Relaxed structures: P63/mmc Mo2GaC(10-10) on Im-3m Mo(110)

1 cell of Mo2GaC(10-10) on 6 of Mo(110), with [1-210] along [001]; the film is strained by +3.4% and +1.9% in the plane and −2.0% along its normal. The learned potential PET-MAD placed the film on the substrate, for up to three pairs of terminations. DFT then relaxed up to 6 Å on each side of the interface, with the rest of the substrate held and the rest of the film rigid, and the same atoms of each slab alone.

The interface (10 C, 10 Ga and 56 Mo atoms), relaxed in r2SCAN+rVV10:
76
Lattice="1.818 2.571 0 -10.9078 7.713 0 0 0 38.4" pbc="T T F"
Mo -1.819 1.288 6.611
Mo 0.908 1.288 6.611
Mo -5.455 3.859 6.611
Mo -2.728 3.859 6.611
Mo -9.091 6.43 6.611
Mo -6.364 6.43 6.611
Mo 0 0 8.731
Mo -3.636 2.571 8.731
Mo -0.909 2.571 8.731
Mo -7.272 5.142 8.731
Mo -4.545 5.142 8.731
Mo -8.181 7.713 8.731
Mo -1.818 1.286 10.957
Mo 0.909 1.286 10.957
Mo -5.454 3.857 10.957
Mo -2.727 3.857 10.957
Mo -9.09 6.428 10.957
Mo -6.363 6.428 10.957
Mo -7.272 5.142 13.133
Mo -0.045 0.032 13.218
Mo -3.591 2.539 13.218
Mo -0.908 2.571 13.232
Mo -4.512 5.119 13.165
Mo -8.214 7.736 13.165
Mo -5.395 3.815 15.334
Mo -6.363 6.427 15.267
Mo -9.149 6.469 15.334
Mo 0.862 1.319 15.476
Mo -2.68 3.823 15.476
Mo -1.817 1.286 15.604
Mo -7.272 5.142 17.316
Mo -4.57 5.16 17.489
Mo -8.155 7.695 17.489
Mo -0.006 0.005 17.77
Mo -3.629 2.566 17.769
Mo -0.907 2.574 17.932
C -3.263 4.234 19.265
C -9.462 8.619 19.266
Ga -6.362 6.427 19.382
Mo -9.023 6.381 19.619
Mo -3.701 6.472 19.619
Mo -0.042 0.03 20.752
Mo -1.775 5.11 20.751
Ga -0.909 2.569 21.423
Ga -5.454 7.712 21.5
Mo -4.502 5.11 21.885
Mo -8.224 7.744 21.884
C -2.6 5.693 22.645
C -10.125 7.159 22.645
Mo 0.778 1.376 23.504
Mo -2.596 3.763 23.502
Ga -6.362 6.427 23.68
Ga -0.001 3.854 24.331
Mo -9.034 6.396 24.37
Mo -3.689 6.458 24.371
C -3.634 4.497 25.216
C -9.088 8.353 25.215
Mo -3.583 2.538 26.062
Mo 1.764 2.599 26.062
Ga -7.27 5.143 26.114
Ga -0.909 2.569 26.84
Mo -4.645 5.212 26.907
Mo -8.081 7.639 26.912
C -2.819 5.846 27.813
C -8.091 9.574 27.814
Mo 0.88 1.303 28.586
Mo -2.698 3.833 28.584
Ga -6.363 6.437 29.012
Ga 0 3.854 29.213
Mo -5.401 3.82 29.572
Mo -7.324 9.031 29.571
C -3.62 4.486 30.52
C -9.105 8.361 30.522
Mo 1.602 2.721 30.92
Mo -1.605 4.989 30.915
Ga -0.909 2.569 31.957

The strained slab of P63/mmc Mo2GaC(10-10) alone (10 C, 10 Ga and 20 Mo atoms), relaxed in r2SCAN+rVV10:
40
Lattice="1.818 2.571 0 -10.9078 7.713 0 0 0 26.88" pbc="T T F"
Ga -6.363 6.423 6.817
Mo -3.813 6.547 7.712
Mo -7.095 8.869 7.711
C -3.644 4.499 8.155
C -9.083 8.346 8.155
Mo -1.845 5.156 9.107
Mo -9.064 10.261 9.108
Ga -5.455 7.708 9.354
Ga -0.909 2.566 9.721
Mo -4.562 5.147 10.067
Mo -8.165 7.698 10.066
C -2.642 5.717 10.852
C -8.267 9.698 10.852
Mo 0.79 1.363 11.755
Mo -2.61 3.767 11.754
Ga -6.363 6.423 11.77
Ga -0.002 3.85 12.552
Mo -9.035 6.393 12.591
Mo -3.69 6.455 12.591
C -3.635 4.493 13.437
C -9.089 8.349 13.436
Mo 1.762 2.595 14.283
Mo -1.766 5.105 14.283
Ga -5.453 7.71 14.335
Ga -0.91 2.565 15.06
Mo -4.646 5.208 15.128
Mo -8.082 7.635 15.133
C -2.82 5.843 16.034
C -8.092 9.57 16.034
Mo 0.879 1.299 16.807
Mo -2.699 3.829 16.805
Ga -6.364 6.433 17.233
Ga -0.001 3.85 17.433
Mo -3.584 6.388 17.793
Mo -7.325 9.027 17.792
C -3.621 4.482 18.741
C -9.106 8.357 18.743
Mo 1.601 2.718 19.141
Mo -1.606 4.985 19.136
Ga -0.91 2.565 20.178
